Relaxed point defects in Zn2Al2S5 (P21)

Each is one defect in a periodic cell, named by the atoms that it adds and removes. Nearby atoms may have rearranged, and its site needn't be the most stable one. Unless it was free, the lattice is the bulk crystal's, which may come from another functional.

One interstitial Zn atom (Al16S40Zn17, charge +1, atomic moments summing to 0.4 μB), relaxed in r2SCAN:
73
Lattice="-3.2635 6.1476 -9.3459 -3.2635 -6.1476 -9.3459 -13.0151 0 0.0049" pbc="T T T"
S -15.23 0.65 -16.931
S -8.717 0.665 -16.911
Zn -14.059 -0.014 -15.083
Zn -7.583 -0.01 -15.053
S -7.56 -2.374 -14.957
S -14.037 -2.381 -14.948
S -5.367 0.745 -14.908
S -11.866 0.772 -14.941
S -10.88 -2.301 -13.153
S -17.383 -2.303 -13.099
Al -10.866 -0.037 -13.1
S -15.215 0.688 -13.115
S -8.709 0.686 -13.09
Zn -15.192 -3.094 -13.005
Zn -8.69 -3.097 -12.985
Al -17.38 -0.044 -13.043
Zn -15.182 3.037 -12.971
Zn -8.717 3.041 -12.971
Zn -14.032 -0.141 -11.256
S -11.874 0.743 -11.227
S -5.377 0.753 -11.212
S -14.041 -2.428 -11.137
S -7.536 -2.413 -11.144
Zn -7.573 -0.109 -11.141
S -14.017 3.749 -11.14
S -7.55 3.727 -11.138
Al -15.238 -3.147 -9.411
Al -8.682 -3.1 -9.362
S -10.803 -2.3 -9.409
S -4.294 -2.296 -9.376
Al -10.758 -0.041 -9.421
Al -4.344 -0.039 -9.377
S -15.219 0.804 -9.413
Al -15.216 3.126 -9.382
S -10.809 3.864 -9.429
S -4.312 3.854 -9.408
Al -4.315 6.128 -9.353
S -15.21 -5.394 -9.314
S -8.694 -5.367 -9.305
S -8.69 0.782 -9.292
Al -8.705 3.055 -9.348
Zn -11.818 -3.225 -7.556
Zn -5.446 -3.193 -7.55
S -11.84 0.72 -7.562
S -5.428 0.681 -7.579
Zn -5.434 2.992 -7.562
Zn -11.877 3.079 -7.557
S -14.115 -2.45 -7.493
S -7.618 -2.317 -7.506
Zn -14.076 -0.047 -7.493
S -14.124 3.754 -7.491
S -7.618 3.827 -7.507
Zn -4.398 -0.05 -5.695
Al -8.611 3.03 -5.66
Al -2.155 -3.157 -5.581
Al -8.599 -3.116 -5.648
S -10.779 -2.396 -5.604
S -4.289 -2.391 -5.599
Zn -10.76 -0.052 -5.633
S -8.603 0.766 -5.581
Al -2.137 3.116 -5.602
S -2.152 0.803 -5.514
S -14.112 -2.301 -3.797
S -7.633 -2.303 -3.789
Al -14.116 -0.056 -3.652
Al -7.619 -0.039 -3.717
S -11.966 0.681 -3.749
S -5.451 0.686 -3.741
S -8.619 0.767 -1.872
S -2.135 0.754 -1.858
Zn -10.792 -0.096 -1.801
Zn -4.321 -0.122 -1.789
Al -7.535 -0.008 -0.028

One interstitial Al atom (Al17S40Zn16, charge +3), loosely relaxed in r2SCAN:
73
Lattice="-3.2635 6.1476 -9.3459 -3.2635 -6.1476 -9.3459 -13.0151 0 0.0049" pbc="T T T"
Al -7.616 -0.009 -18.653
Al -14.033 -0.029 -18.563
S -15.276 0.663 -16.873
S -8.765 0.699 -16.881
Zn -7.586 0.024 -15.055
Zn -14.114 0.013 -15.004
S -14.085 -2.361 -14.931
S -7.575 -2.349 -14.936
S -11.909 0.786 -14.898
S -5.396 0.795 -14.894
Zn -15.295 -3.116 -13.08
S -17.434 -2.281 -13.082
S -10.919 -2.298 -13.08
S -15.27 0.712 -13.072
S -8.732 0.714 -13.065
Zn -8.538 -3.131 -12.977
Al -17.448 -0.008 -13.024
Al -10.888 0.093 -13.044
Zn -8.707 3.096 -12.962
Zn -15.248 3.085 -12.937
Al -11.959 -3.065 -11.187
S -11.938 0.721 -11.18
S -5.41 0.78 -11.171
S -14.106 -2.374 -11.109
S -7.578 -2.358 -11.093
Zn -7.59 -0.044 -11.106
Zn -14.172 0.072 -11.119
S -7.555 3.736 -11.1
S -14.064 3.76 -11.096
S -10.853 -2.296 -9.353
S -4.309 -2.271 -9.402
S -10.837 3.88 -9.376
S -4.338 3.874 -9.377
S -8.699 -5.365 -9.293
Al -8.62 -3.126 -9.307
Al -4.331 0.014 -9.324
Al -10.831 0.119 -9.311
S -8.722 0.804 -9.253
Al -15.248 3.088 -9.302
Al -8.713 3.089 -9.313
S -15.229 -5.367 -9.233
Al -15.278 -3.123 -9.2
S -15.229 0.803 -9.24
Zn -5.434 -3.151 -7.54
S -7.654 -2.281 -7.464
S -12.021 0.683 -7.543
S -5.497 0.677 -7.542
Zn -12.006 3 -7.546
Zn -5.434 2.972 -7.546
S -14.161 3.862 -7.459
Zn -12.052 -3.213 -7.385
S -14.164 -2.283 -7.435
S -7.63 3.86 -7.447
Zn -10.875 -0.026 -5.7
Zn -4.302 0.001 -5.729
Al -8.7 3.017 -5.693
Al -8.646 -3.086 -5.611
Al -2.164 -3.091 -5.567
S -10.818 -2.374 -5.576
S -4.319 -2.356 -5.585
Al -2.142 3.062 -5.614
S -8.677 0.784 -5.536
S -2.128 0.8 -5.547
Al -7.575 -0.032 -3.778
S -14.166 -2.276 -3.732
S -7.668 -2.271 -3.74
Al -14.189 -0.015 -3.68
S -11.997 0.703 -3.733
S -5.447 0.697 -3.719
Zn -11.036 -0.129 -1.77
Zn -4.274 -0.127 -1.777
S -8.652 0.79 -1.829
S -2.132 0.791 -1.821

One interstitial Al atom (Al17S40Zn16, charge +2, atomic moments summing to 0.4 μB), loosely relaxed in r2SCAN:
73
Lattice="-3.2635 6.1476 -9.3459 -3.2635 -6.1476 -9.3459 -13.0151 0 0.0049" pbc="T T T"
Al -7.599 0.006 -18.668
Al -14.057 -0.02 -18.621
S -15.251 0.678 -16.895
S -8.749 0.7 -16.89
Zn -14.111 0.004 -15.027
Zn -7.604 0.012 -15.046
S -14.09 -2.367 -14.944
S -7.624 -2.358 -14.914
S -11.901 0.738 -14.877
S -5.413 0.803 -14.896
Zn -15.353 -3.102 -13.125
S -17.488 -2.27 -13.102
S -15.275 0.74 -13.105
S -8.753 0.675 -13.053
Al -17.443 0.001 -13.039
Al -10.915 0.006 -13.003
Zn -15.239 3.105 -12.97
Zn -8.662 -3.119 -12.941
S -11.027 -2.366 -12.913
Zn -8.68 3.052 -12.946
S -14.252 -2.261 -11.216
S -11.923 0.755 -11.16
S -5.395 0.776 -11.175
S -7.542 -2.364 -11.119
Zn -7.579 -0.05 -11.106
Zn -14.169 0.133 -11.142
S -14.078 3.749 -11.103
S -7.549 3.754 -11.088
Al -12.174 -3.197 -10.825
S -4.286 -2.273 -9.371
S -10.822 3.88 -9.37
S -4.349 3.886 -9.367
S -15.219 -5.348 -9.277
S -8.717 -5.34 -9.319
Al -15.21 -3.095 -9.269
Al -8.58 -3.092 -9.311
S -10.703 -2.168 -9.279
Al -4.32 0.003 -9.324
Al -10.788 0.162 -9.292
S -8.68 0.849 -9.257
Al -15.262 3.099 -9.31
Al -8.693 3.121 -9.283
S -15.231 0.823 -9.247
Zn -12.015 -3.188 -7.497
Zn -5.403 -3.152 -7.526
S -14.144 -2.275 -7.456
S -12.007 0.704 -7.533
S -5.483 0.682 -7.547
Zn -12.006 3.012 -7.549
Zn -5.455 2.982 -7.534
S -14.178 3.865 -7.46
S -7.608 -2.309 -7.447
S -7.641 3.861 -7.385
Zn -10.863 -0.041 -5.7
Zn -4.3 -0.002 -5.725
Al -8.632 -3.137 -5.623
Al -2.145 -3.08 -5.597
S -10.799 -2.393 -5.595
S -4.302 -2.362 -5.569
S -8.667 0.767 -5.558
S -2.127 0.807 -5.555
Al -8.691 3.012 -5.597
Al -2.187 3.069 -5.622
S -14.161 -2.269 -3.751
S -7.629 -2.337 -3.772
Al -7.564 -0.1 -3.819
Al -14.176 -0.008 -3.692
S -11.992 0.71 -3.739
S -5.45 0.691 -3.739
S -8.634 0.651 -1.914
Zn -10.968 -0.128 -1.783
Zn -4.289 -0.107 -1.79
S -2.133 0.788 -1.836

S in place of one Zn atom (Al16S41Zn15, charge +2), relaxed in r2SCAN:
72
Lattice="-3.2635 6.1476 -9.3459 -3.2635 -6.1476 -9.3459 -13.0151 0 0.0049" pbc="T T T"
Al -7.469 -0.04 -18.576
S -15.066 0.718 -16.942
S -8.715 0.673 -16.877
Zn -14.08 -0.023 -15.005
Zn -7.553 0.013 -15.026
S -14.096 -2.372 -14.947
S -7.561 -2.349 -14.94
S -11.882 0.775 -14.919
S -5.361 0.797 -14.912
Zn -8.781 3.076 -13.167
S -17.421 -2.277 -13.106
S -10.934 -2.264 -13.1
Al -17.397 -0.013 -13.052
S -15.236 0.708 -13.08
S -8.717 0.744 -13.063
Zn -15.228 -3.058 -12.957
Zn -8.752 -3.033 -13.02
Al -10.902 0.001 -13.048
Zn -15.235 3.067 -12.953
S -7.525 -2.445 -11.174
Zn -7.54 -0.119 -11.157
S -11.911 0.77 -11.203
S -5.401 0.783 -11.203
S -14.045 -2.398 -11.124
Zn -14.101 -0.097 -11.126
S -14.072 3.755 -11.115
S -7.668 3.963 -11.059
Al -8.681 -3.002 -9.379
S -10.794 -2.295 -9.426
S -4.296 -2.276 -9.398
Al -10.819 -0.003 -9.373
Al -4.304 0.001 -9.356
S -10.872 3.778 -9.412
S -4.321 3.858 -9.377
Al -10.925 6.013 -9.422
S -8.654 -5.518 -9.347
S -15.145 -5.342 -9.258
Al -15.197 -3.062 -9.336
S -15.218 0.786 -9.289
S -8.693 0.81 -9.34
Al -15.223 3.049 -9.334
Al -8.785 3.044 -9.164
Zn -5.398 -3.179 -7.583
Zn -11.94 -3.118 -7.568
S -11.994 0.646 -7.592
S -5.496 0.681 -7.591
S -7.626 -2.393 -7.501
S -14.12 -2.3 -7.478
Zn -12.002 2.941 -7.512
Zn -5.418 2.979 -7.53
S -14.151 3.837 -7.48
S -7.631 3.854 -7.441
Zn -4.309 0.003 -5.778
Zn -10.885 -0.016 -5.721
Al -8.684 -3.118 -5.638
Al -2.091 -3.091 -5.626
S -10.831 -2.379 -5.593
S -4.268 -2.353 -5.624
S -8.703 0.796 -5.62
Al -8.673 3.064 -5.594
Al -2.13 3.07 -5.616
S -2.151 0.803 -5.501
S -5.641 0.772 -3.947
S -7.678 -2.293 -3.786
Al -7.747 -0.028 -3.784
S -14.177 -2.285 -3.735
Al -14.117 -0.027 -3.689
S -11.973 0.716 -3.735
S -8.642 0.76 -1.879
Zn -10.86 -0.099 -1.79
S -4.415 -0.107 -1.747
S -1.958 0.808 -1.743

S in place of one Zn atom (Al16S41Zn15, charge +1, atomic moments summing to 0.7 μB), relaxed in r2SCAN:
72
Lattice="-3.2635 6.1476 -9.3459 -3.2635 -6.1476 -9.3459 -13.0151 0 0.0049" pbc="T T T"
Al -7.451 0.011 -18.661
S -15.179 0.684 -16.917
S -8.697 0.691 -16.929
Zn -7.571 0.027 -15.06
S -14.092 -2.378 -14.955
Zn -14.101 -0.026 -15.028
S -7.562 -2.333 -14.948
S -11.905 0.78 -14.903
S -5.381 0.816 -14.919
S -17.414 -2.263 -13.136
S -10.919 -2.26 -13.11
Al -17.409 -0.004 -13.07
Al -10.896 0 -13.051
S -15.247 0.721 -13.094
S -8.718 0.745 -13.073
Zn -8.765 3.106 -13.085
Zn -15.228 -3.065 -12.974
Zn -8.741 -3.085 -13.027
Zn -15.236 3.085 -12.972
S -7.558 -2.463 -11.154
Zn -7.556 -0.147 -11.161
S -11.907 0.757 -11.199
S -5.411 0.768 -11.215
S -14.061 -2.38 -11.139
Zn -14.107 -0.08 -11.15
S -14.075 3.77 -11.133
S -7.691 3.851 -11.013
Al -8.711 -3.066 -9.364
S -10.821 -2.323 -9.407
S -4.293 -2.265 -9.385
Al -10.833 -0.036 -9.365
Al -4.304 0.008 -9.365
Al -15.233 3.075 -9.356
S -10.878 3.774 -9.395
S -4.32 3.892 -9.39
Al -10.951 6.025 -9.393
S -15.104 -5.337 -9.253
Al -15.197 -3.065 -9.345
S -15.222 0.809 -9.32
S -8.708 0.755 -9.327
S -8.767 -5.511 -9.178
Al -8.795 2.992 -9.161
Zn -5.405 -3.161 -7.563
S -12.004 0.634 -7.591
S -5.478 0.7 -7.607
Zn -11.954 -3.152 -7.547
S -7.637 -2.383 -7.507
S -14.126 -2.295 -7.485
Zn -12.006 2.93 -7.523
Zn -5.414 2.997 -7.544
S -14.152 3.835 -7.496
S -7.638 3.836 -7.445
Zn -4.321 0.038 -5.756
Zn -10.857 -0.016 -5.738
Al -8.665 -3.109 -5.635
Al -2.114 -3.07 -5.635
S -10.818 -2.38 -5.602
S -4.286 -2.338 -5.605
S -8.686 0.797 -5.613
S -2.126 0.811 -5.556
Al -8.664 3.058 -5.592
Al -2.139 3.071 -5.636
S -5.566 0.763 -3.92
S -14.168 -2.263 -3.762
S -7.671 -2.272 -3.793
Al -7.661 0.002 -3.788
S -11.943 0.719 -3.776
Al -14.101 0.002 -3.724
S -8.636 0.744 -1.886
Zn -10.856 -0.076 -1.815
S -1.869 0.88 -1.826
S -4.307 -0.217 -1.435

S in place of one Al atom (Al15S41Zn16, charge +3), loosely relaxed in r2SCAN:
72
Lattice="-3.2635 6.1476 -9.3459 -3.2635 -6.1476 -9.3459 -13.0151 0 0.0049" pbc="T T T"
S -8.748 0.65 -16.891
S -15.268 0.666 -16.906
Zn -14.067 0.002 -15.07
Zn -7.615 -0.055 -15.021
S -14.04 -2.362 -14.905
S -7.578 -2.399 -14.938
S -11.889 0.789 -14.921
S -5.403 0.752 -14.95
Zn -15.302 -3.149 -13.129
S -17.428 -2.292 -13.106
S -10.909 -2.302 -13.095
Al -17.401 -0.023 -13.078
Al -10.89 -0.039 -13.082
S -15.23 0.684 -13.082
S -8.731 0.7 -13.075
Zn -15.182 3.061 -12.993
Zn -8.698 -3.085 -12.942
Zn -8.754 3.062 -12.925
S -11.891 0.719 -11.197
S -5.392 0.715 -11.214
S -7.498 -2.401 -11.11
Zn -7.635 -0.104 -11.113
Zn -14.089 0.149 -11.121
S -7.54 3.739 -11.125
S -14.089 3.795 -11.114
S -14.18 -2.464 -10.906
Al -8.696 -3.098 -9.364
S -4.206 -2.372 -9.445
S -10.808 -2.277 -9.431
Al -4.272 0.16 -9.367
S -10.826 3.859 -9.369
S -4.29 3.885 -9.373
S -8.705 -5.362 -9.297
S -15.241 -5.225 -9.299
S -15.288 -3.065 -9.343
Al -10.803 0.001 -9.314
S -8.709 0.798 -9.281
Al -15.193 3.118 -9.297
Al -8.712 3.071 -9.337
Al -10.807 6.124 -9.335
S -15.17 0.822 -9.232
Zn -11.725 -3.239 -7.586
S -14.27 -2.358 -7.648
S -5.474 0.647 -7.592
S -7.633 -2.293 -7.504
S -12.004 0.665 -7.55
Zn -11.934 2.982 -7.534
Zn -5.471 2.983 -7.54
S -7.632 3.839 -7.482
S -14.121 3.876 -7.461
Zn -5.542 -3.241 -7.42
Zn -10.803 0.005 -5.732
Zn -4.336 0.031 -5.701
Al -2.267 -3.168 -5.61
Al -8.62 -3.093 -5.628
S -10.801 -2.368 -5.614
S -4.353 -2.358 -5.606
S -8.625 0.776 -5.564
S -2.127 0.788 -5.6
Al -8.602 3.036 -5.621
Al -2.15 3.055 -5.641
S -14.095 -2.274 -3.951
S -7.668 -2.288 -3.76
Al -14.162 -0.013 -3.745
Al -7.626 -0.023 -3.715
S -11.979 0.69 -3.738
S -5.464 0.703 -3.743
Zn -10.739 -0.067 -1.883
S -2.148 0.761 -1.89
Zn -4.362 -0.114 -1.8
S -8.612 0.791 -1.844
Al -1.178 -0.015 -0.027

S in place of one Al atom (Al15S41Zn16, charge +1), loosely relaxed in r2SCAN:
72
Lattice="-3.2635 6.1476 -9.3459 -3.2635 -6.1476 -9.3459 -13.0151 0 0.0049" pbc="T T T"
S -8.692 0.671 -16.954
S -15.246 0.693 -16.898
Zn -14.075 -0.004 -15.069
Zn -7.577 0.004 -15.079
S -14.066 -2.374 -14.878
S -7.568 -2.363 -14.948
S -11.89 0.785 -14.914
S -5.373 0.798 -14.946
S -17.438 -2.28 -13.113
S -10.905 -2.298 -13.11
Al -17.418 -0.009 -13.08
Al -10.895 -0.033 -13.074
S -15.24 0.669 -13.09
S -8.736 0.704 -13.116
Zn -15.294 -3.146 -13.016
Zn -8.693 -3.081 -12.977
Zn -15.197 3.045 -12.993
Zn -8.694 3.071 -12.998
Zn -7.618 -0.081 -11.159
S -11.909 0.702 -11.195
S -5.426 0.794 -11.249
S -7.549 -2.384 -11.12
Zn -14.118 0.052 -11.11
S -14.034 3.65 -11.136
S -7.572 3.761 -11.134
S -14.256 -2.391 -10.935
S -4.373 -2.183 -9.492
S -10.822 -2.279 -9.382
Al -4.343 0.152 -9.379
S -4.341 3.793 -9.398
S -10.828 3.881 -9.361
Al -4.291 6.058 -9.383
Al -10.825 -6.142 -9.34
S -15.16 -5.637 -9.314
S -8.717 -5.35 -9.311
Al -8.717 -3.085 -9.348
S -15.374 -2.998 -9.315
Al -10.808 -0.009 -9.324
S -8.715 0.804 -9.318
Al -15.222 3.085 -9.332
Al -8.726 3.078 -9.347
S -15.221 0.796 -9.247
Zn -5.443 -3.19 -7.566
S -11.962 0.695 -7.552
S -5.496 0.677 -7.56
Zn -11.935 -3.159 -7.544
S -7.614 -2.324 -7.504
Zn -11.934 2.996 -7.527
Zn -5.476 2.99 -7.531
S -14.137 3.824 -7.474
S -7.656 3.839 -7.48
S -14.07 -2.135 -7.4
Zn -10.811 -0.012 -5.714
Zn -4.316 0.004 -5.716
Al -8.616 -3.096 -5.637
Al -2.123 -3.087 -5.64
S -10.786 -2.378 -5.597
S -4.286 -2.369 -5.645
S -8.625 0.78 -5.562
S -2.124 0.792 -5.557
Al -8.629 3.04 -5.619
Al -2.148 3.051 -5.635
S -14.121 -2.289 -3.799
S -7.622 -2.289 -3.789
S -5.46 0.705 -3.753
Al -14.141 -0.022 -3.707
Al -7.624 -0.023 -3.711
S -11.962 0.677 -3.735
S -8.645 0.743 -1.86
S -2.118 0.745 -1.853
Zn -10.793 -0.199 -1.822
Zn -4.326 -0.083 -1.798

S in place of one Al atom (Al15S41Zn16, charge +2, atomic moments summing to 0.7 μB), loosely relaxed in r2SCAN:
72
Lattice="-3.2635 6.1476 -9.3459 -3.2635 -6.1476 -9.3459 -13.0151 0 0.0049" pbc="T T T"
S -8.702 0.645 -16.95
S -15.251 0.693 -16.904
Zn -14.07 0.005 -15.067
Zn -7.617 -0.026 -15.053
S -14.067 -2.364 -14.879
S -7.58 -2.38 -14.94
S -11.889 0.792 -14.918
S -5.401 0.772 -14.939
S -17.43 -2.283 -13.114
S -10.919 -2.291 -13.103
Al -17.407 -0.011 -13.072
Al -10.893 -0.026 -13.075
S -15.235 0.683 -13.089
S -8.734 0.712 -13.097
Zn -15.285 -3.14 -13.028
Zn -8.709 -3.077 -12.959
Zn -15.196 3.051 -13.02
Zn -8.735 3.074 -12.957
S -11.892 0.741 -11.2
S -5.41 0.765 -11.231
S -7.52 -2.388 -11.124
Zn -7.625 -0.087 -11.143
Zn -14.096 0.107 -11.116
S -14.059 3.671 -11.147
S -7.562 3.757 -11.129
S -14.194 -2.347 -10.911
Al -8.704 -3.083 -9.367
S -10.812 -2.26 -9.427
S -4.23 -2.196 -9.399
Al -4.305 0.194 -9.361
S -4.352 3.751 -9.415
S -10.831 3.876 -9.358
Al -4.324 6.006 -9.379
S -8.715 -5.345 -9.305
S -15.309 -2.937 -9.305
Al -10.807 0.015 -9.325
S -8.71 0.811 -9.305
Al -15.221 3.084 -9.333
Al -8.72 3.084 -9.338
S -15.14 -5.768 -9.201
S -15.187 0.805 -9.231
Zn -11.819 -3.189 -7.597
S -14.221 -2.223 -7.594
S -5.5 0.66 -7.564
Zn -5.493 -3.235 -7.504
S -7.616 -2.307 -7.517
S -11.985 0.681 -7.545
Zn -11.931 2.991 -7.526
Zn -5.48 2.974 -7.523
S -14.137 3.843 -7.481
S -7.643 3.845 -7.477
Al -2.225 -3.135 -5.654
Zn -10.801 0.018 -5.71
Zn -4.336 0.024 -5.701
Al -8.623 -3.089 -5.65
S -10.802 -2.358 -5.63
S -4.338 -2.363 -5.628
S -8.616 0.787 -5.562
S -2.131 0.797 -5.577
Al -8.627 3.047 -5.62
Al -2.157 3.061 -5.636
S -14.102 -2.265 -3.94
S -7.655 -2.284 -3.789
Al -14.141 -0.002 -3.729
Al -7.631 -0.018 -3.706
S -11.957 0.686 -3.711
S -5.464 0.709 -3.737
S -2.101 0.728 -1.851
S -8.649 0.76 -1.85
Zn -10.785 -0.176 -1.808
Zn -4.332 -0.089 -1.789
Al -7.554 -0.001 -0.001

Zn in place of one S atom (Al16S39Zn17, charge +2), loosely relaxed in r2SCAN:
72
Lattice="-3.2635 6.1476 -9.3459 -3.2635 -6.1476 -9.3459 -13.0151 0 0.0049" pbc="T T T"
Al -7.585 0.028 -18.643
S -15.238 0.651 -16.936
S -8.774 0.692 -16.892
Zn -14.11 -0.009 -15.071
Zn -7.618 -0.013 -15.057
S -14.088 -2.367 -14.982
S -7.536 -2.364 -14.948
S -11.918 0.795 -14.9
S -5.429 0.781 -14.903
S -10.95 -2.285 -13.159
Zn -8.826 2.962 -13.197
S -17.419 -2.288 -13.126
Al -17.408 -0.033 -13.086
S -15.266 0.698 -13.088
S -8.749 0.667 -13.06
Zn -15.21 -3.08 -12.997
Zn -8.77 -3.023 -13.031
Al -10.957 -0.025 -13.046
Zn -15.241 3.043 -12.968
S -5.461 0.743 -11.196
S -11.942 0.766 -11.198
S -7.611 -2.484 -11.111
S -14.094 -2.417 -11.117
Zn -7.646 -0.186 -11.114
Zn -14.114 -0.123 -11.139
S -14.109 3.763 -11.137
Zn -6.299 3.193 -10.997
S -10.65 3.865 -9.481
S -10.881 -2.263 -9.38
S -4.35 -2.278 -9.371
Al -10.847 0.01 -9.352
Al -15.224 3.044 -9.36
Al -8.517 3.032 -9.435
S -4.386 3.861 -9.384
Al -10.808 6.126 -9.372
S -15.235 -5.359 -9.278
Al -15.249 -3.08 -9.326
Al -8.789 -3.039 -9.268
Al -4.322 -0.018 -9.303
S -15.253 0.789 -9.317
S -8.704 0.761 -9.316
S -8.705 -5.324 -9.223
Zn -5.503 -3.15 -7.553
S -11.998 0.706 -7.582
S -5.498 0.672 -7.552
Zn -11.88 3.001 -7.641
Zn -11.977 -3.189 -7.549
S -14.163 -2.311 -7.46
Zn -5.457 2.965 -7.467
S -14.133 3.83 -7.534
S -7.6 3.839 -7.504
S -7.673 -2.282 -7.438
Zn -10.858 0.013 -5.734
Zn -4.304 0.02 -5.726
Al -8.668 3.043 -5.674
Al -2.097 3.064 -5.662
Al -8.699 -3.093 -5.599
Al -2.156 -3.119 -5.641
S -10.866 -2.359 -5.585
S -4.305 -2.35 -5.584
S -8.651 0.774 -5.562
S -2.123 0.788 -5.571
S -5.5 0.726 -3.789
S -14.29 -2.32 -3.674
S -7.663 -2.29 -3.735
Al -14.142 -0.012 -3.733
Al -7.677 -0.008 -3.698
S -11.989 0.689 -3.745
S -2.093 0.736 -1.851
Zn -10.852 -0.077 -1.785
Zn -4.342 0.692 -1.824
S -8.655 0.768 -1.845

Zn in place of one S atom (Al16S39Zn17, charge +4), loosely relaxed in r2SCAN:
72
Lattice="-3.2635 6.1476 -9.3459 -3.2635 -6.1476 -9.3459 -13.0151 0 0.0049" pbc="T T T"
S -15.283 0.631 -16.932
S -8.781 0.58 -16.899
Zn -14.056 -0.021 -15.101
S -14.008 -2.379 -14.997
Zn -7.677 -0.043 -15.017
S -7.611 -2.387 -14.933
S -11.881 0.761 -14.938
S -5.444 0.78 -14.848
Al -5.858 2.811 -14.14
Zn -15.145 -3.11 -13.129
S -17.366 -2.334 -13.107
S -10.922 -2.327 -13.124
Al -10.912 -0.07 -13.091
S -15.226 0.642 -13.123
S -8.764 0.683 -13.056
Al -17.386 -0.079 -13.028
Zn -15.106 2.96 -12.977
Zn -8.74 -3.095 -12.934
Zn -8.892 3.043 -12.877
Zn -14.041 -0.188 -11.27
S -14.054 -2.482 -11.183
S -7.488 -2.436 -11.153
S -11.919 0.713 -11.216
S -5.401 0.742 -11.219
S -7.516 3.702 -11.181
Zn -7.609 -0.148 -11.141
S -14.015 3.718 -11.128
Al -15.623 -3.33 -9.957
S -10.798 -2.351 -9.487
Al -10.768 -0.088 -9.453
S -10.784 3.834 -9.488
Al -8.647 -3.127 -9.387
S -15.268 0.756 -9.441
Al -8.667 3.025 -9.371
Al -15.285 3.101 -9.444
S -4.359 3.818 -9.421
Al -10.805 6.111 -9.382
S -15.254 -5.395 -9.3
S -8.697 -5.395 -9.29
Al -4.418 -0.022 -9.34
S -8.704 0.748 -9.294
Al -4.365 6.075 -9.336
S -4.337 -2.269 -9.214
Zn -11.391 -3.377 -7.579
S -11.836 0.647 -7.553
Zn -11.734 3.032 -7.6
Zn -5.539 -3.312 -7.495
S -7.634 -2.328 -7.495
S -5.491 0.671 -7.546
Zn -14.089 0.927 -7.474
Zn -5.465 2.976 -7.546
S -14.126 3.489 -7.483
S -7.627 3.825 -7.519
Zn -4.49 -0.055 -5.659
Al -8.576 3.012 -5.661
Al -8.591 -3.126 -5.625
S -10.779 -2.415 -5.599
Zn -10.738 -0.076 -5.614
S -8.595 0.746 -5.588
S -4.429 -2.404 -5.529
S -2.219 0.764 -5.476
Al -2.224 3.093 -5.538
S -13.99 -2.251 -3.868
S -11.957 0.677 -3.752
S -7.754 -2.298 -3.721
Al -7.656 -0.031 -3.694
S -5.487 0.688 -3.702
Al -14.101 -0.029 -3.623
Zn -10.786 -0.132 -1.794
Zn -4.343 -0.138 -1.783
S -8.652 0.77 -1.846
S -2.141 0.765 -1.839

Zn in place of one S atom (Al16S39Zn17, charge -2), relaxed in r2SCAN:
72
Lattice="-3.2635 6.1476 -9.3459 -3.2635 -6.1476 -9.3459 -13.0151 0 0.0049" pbc="T T T"
S -8.786 0.359 -16.897
S -15.161 0.662 -16.89
Zn -14.044 0.01 -15.013
Zn -7.483 0.025 -15.012
S -14.069 -2.356 -14.936
S -7.527 -2.366 -14.934
S -5.225 0.644 -14.884
S -11.878 0.896 -14.867
S -10.91 -2.212 -13.234
S -17.383 -2.356 -13.066
Al -10.79 0.048 -13.076
S -8.655 0.718 -13.084
Zn -15.202 -3.122 -12.965
Zn -8.709 -2.966 -12.979
Al -17.338 -0.093 -12.996
S -15.183 0.689 -13.043
Zn -15.215 3.072 -12.925
S -7.757 3.766 -11.444
Zn -7.56 -0.081 -11.178
S -11.872 0.755 -11.213
S -14.171 -2.392 -11.07
S -7.505 -2.391 -11.127
Zn -14.06 -0.098 -11.101
S -5.313 0.65 -11.127
S -14.039 3.755 -11.082
Al -8.719 3.086 -9.554
S -10.804 -2.265 -9.514
Al -8.721 -3.085 -9.398
Al -10.773 0.005 -9.376
S -4.281 3.843 -9.446
S -10.842 3.871 -9.402
Al -10.8 6.13 -9.354
Al -4.33 6.114 -9.363
S -8.705 -5.356 -9.331
S -15.264 -5.335 -9.27
S -15.19 0.788 -9.268
S -8.684 0.821 -9.343
Al -15.204 3.048 -9.312
Al -15.215 -3.048 -9.19
Al -4.303 -0.002 -9.184
S -4.272 -2.239 -8.79
Zn -11.774 -3.195 -7.631
S -11.932 0.69 -7.589
Zn -5.433 3.088 -7.569
S -7.689 3.832 -7.628
S -13.872 -2.365 -7.519
S -7.769 -2.303 -7.524
S -5.475 0.822 -7.503
Zn -11.934 2.995 -7.547
S -14.134 3.79 -7.447
Zn -6.015 -3.72 -6.727
Zn -4.062 -2.349 -6.349
Al -2.003 -3.202 -5.722
Zn -10.856 0.003 -5.698
Al -8.637 3.102 -5.733
Al -8.692 -2.969 -5.597
S -10.859 -2.353 -5.587
Al -2.128 2.995 -5.581
Zn -4.57 -0.175 -5.525
S -8.679 0.848 -5.549
S -2.214 0.768 -5.513
Zn -5.554 -2.522 -4.503
S -14.112 -2.34 -3.781
S -7.779 -2.147 -3.728
Al -14.181 -0.082 -3.738
Al -7.716 0.096 -3.661
S -11.996 0.671 -3.725
S -5.589 0.867 -3.654
S -2.146 0.709 -1.864
Zn -4.358 -0.128 -1.85
S -8.707 0.822 -1.778
Zn -10.867 -0.089 -1.743
